Relaxed structures: P6/mmm La10Si8O3(10-10) on P4/mbm Hf3Si2(100)

3 cells of La10Si8O3(10-10) on 6 of Hf3Si2(100), with [1-210] along [001]; the film is strained by −0.1% and −0.1% in the plane and +0.2% along its normal. The learned potential PET-MAD placed the film on the substrate, for up to three pairs of terminations. DFT then relaxed up to 6 Å on each side of the interface, with the rest of the substrate held and the rest of the film rigid, and the same atoms of each slab alone.

The strained slab of P6/mmm La10Si8O3(10-10) alone (60 La, 18 O and 48 Si atoms), relaxed in r2SCAN+rVV10:
126
Lattice="10.9331 0 0 0 13.9729 0 0 0 30.24" pbc="T T F"
La 5.596 3.912 6.569
La 5.596 8.57 6.568
La 5.596 13.228 6.569
La 0.128 1.583 6.796
Si 2.461 3.912 6.757
Si 8.729 3.912 6.761
La 0.128 6.24 6.796
Si 2.461 8.569 6.757
Si 8.729 8.57 6.761
La 0.128 10.898 6.796
Si 2.461 13.227 6.757
Si 8.729 13.227 6.761
O 5.595 1.583 7.211
O 5.595 6.241 7.211
O 5.595 10.899 7.211
La 3.607 1.583 8.653
La 7.582 1.583 8.658
La 3.607 6.241 8.653
La 7.582 6.241 8.658
La 3.608 10.898 8.653
La 7.582 10.899 8.658
Si 1.314 3.912 8.796
Si 9.878 3.912 8.799
Si 1.314 8.569 8.796
Si 9.878 8.57 8.799
Si 1.314 13.227 8.796
Si 9.878 13.227 8.799
Si 5.595 3.912 9.914
Si 5.595 8.57 9.914
Si 5.595 13.227 9.914
La 0.132 1.583 10.73
La 0.132 6.241 10.73
La 0.132 10.898 10.73
O 2.853 1.583 11.486
O 8.321 1.583 11.487
La 2.864 3.912 11.482
La 8.332 3.912 11.485
O 2.853 6.241 11.486
O 8.321 6.241 11.487
La 2.864 8.57 11.482
La 8.332 8.57 11.485
O 2.853 10.898 11.486
O 8.321 10.899 11.487
La 2.864 13.227 11.482
La 8.332 13.228 11.485
La 5.592 1.585 12.235
La 5.592 6.242 12.235
La 5.592 10.9 12.235
Si 0.129 3.912 13.069
Si 0.129 8.569 13.069
Si 0.129 13.227 13.069
La 2.163 1.563 14.238
La 9.024 1.604 14.238
Si 4.404 3.905 14.162
Si 6.779 3.924 14.162
La 2.163 6.221 14.238
La 9.024 6.262 14.238
Si 4.404 8.563 14.162
Si 6.779 8.581 14.162
La 2.163 10.878 14.238
La 9.024 10.919 14.238
Si 4.404 13.22 14.162
Si 6.779 13.239 14.162
O 0.125 1.584 16.235
La 5.595 1.582 16.232
La 0.132 3.912 16.229
Si 3.227 3.884 16.231
Si 7.96 3.933 16.23
O 0.125 6.242 16.235
La 5.595 6.239 16.232
Si 3.227 8.542 16.231
La 0.132 8.57 16.229
Si 7.96 8.591 16.23
O 0.125 10.899 16.235
La 5.595 10.897 16.232
La 0.132 13.228 16.229
Si 3.227 13.199 16.231
Si 7.96 13.248 16.23
La 2.157 1.564 18.221
La 9.027 1.598 18.222
La 2.157 6.222 18.221
La 9.027 6.256 18.222
La 2.157 10.879 18.221
La 9.027 10.914 18.222
Si 4.404 3.899 18.298
Si 6.778 3.923 18.3
Si 4.404 8.557 18.298
Si 6.778 8.58 18.3
Si 4.404 13.214 18.298
Si 6.778 13.238 18.3
Si 0.117 3.906 19.384
Si 0.117 8.563 19.384
Si 0.117 13.221 19.384
La 5.59 1.584 20.271
La 5.59 6.242 20.271
La 5.59 10.9 20.271
La 2.789 3.91 20.939
La 8.38 3.916 20.947
La 2.789 8.567 20.939
La 8.38 8.573 20.947
La 2.789 13.225 20.939
La 8.38 13.231 20.947
O 3.085 1.58 21.225
O 8.085 1.587 21.239
O 3.085 6.238 21.225
O 8.085 6.245 21.239
O 3.085 10.895 21.225
O 8.085 10.902 21.239
La 0.117 1.582 21.937
La 0.117 6.239 21.937
La 0.117 10.897 21.937
Si 5.584 3.902 22.725
Si 5.584 8.56 22.725
Si 5.584 13.218 22.725
La 3.528 1.579 23.575
La 7.648 1.586 23.582
Si 1.306 3.904 23.627
Si 9.864 3.91 23.627
La 3.528 6.237 23.575
La 7.648 6.244 23.582
Si 1.306 8.562 23.627
Si 9.864 8.568 23.627
La 3.528 10.894 23.575
La 7.648 10.901 23.582
Si 1.306 13.219 23.627
Si 9.864 13.225 23.627
